Relaxed crystal structures

Li2Ca (P6/mmm), relaxed in r2SCAN:
{"group": "P6/mmm", "cell": {"a": 5.174, "c": 3.832}, "sites": [["Ca", "1a", 0, 0, 0], ["Li", "2d", "1/3", "2/3", 0.5]]}

Li2Ca (I4/mmm), relaxed in r2SCAN:
{"group": "I4/mmm", "cell": {"a": 3.839, "c": 11.567}, "sites": [["Ca", "2a", 0, 0, 0], ["Li", "4e", 0, 0, 0.3083]]}

Li2Ca (P63/mmc), relaxed in r2SCAN:
{"group": "P6_3/mmc", "cell": {"a": 5.544, "c": 6.54}, "sites": [["Ca", "2c", "1/3", "2/3", 0.25], ["Li", "2a", 0, 0, 0], ["Li", "2d", "1/3", "2/3", 0.75]]}

Li2Ca (P4/mmm), relaxed in r2SCAN:
{"group": "P4/mmm", "cell": {"a": 4.04, "c": 15.913}, "sites": [["Ca", "1c", 0.5, 0.5, 0], ["Ca", "2g", 0, 0, 0.1729], ["Li", "4i", 0, 0.5, 0.3512], ["Li", "1b", 0, 0, 0.5], ["Li", "1d", 0.5, 0.5, 0.5]]}

Li2Ca (Fm-3m), relaxed in r2SCAN:
{"group": "Fm-3m", "cell": {"a": 7.628}, "sites": [["Ca", "4a", 0, 0, 0], ["Li", "8c", 0.25, 0.25, 0.25]]}

Li2Ca (P6222), relaxed in r2SCAN:
{"group": "P6_222", "cell": {"a": 5.923, "c": 8.572}, "sites": [["Ca", "3d", 0.5, 0, 0.5], ["Li", "6j", 0.1563, 0.3126, 0.5]]}

Li2Ca (Fddd), relaxed in r2SCAN:
{"group": "Fddd", "origin": 1, "cell": {"a": 9.998, "b": 6.22, "c": 11.021}, "sites": [["Ca", "8a", 0, 0, 0], ["Li", "16e", 0.349, 0, 0]]}
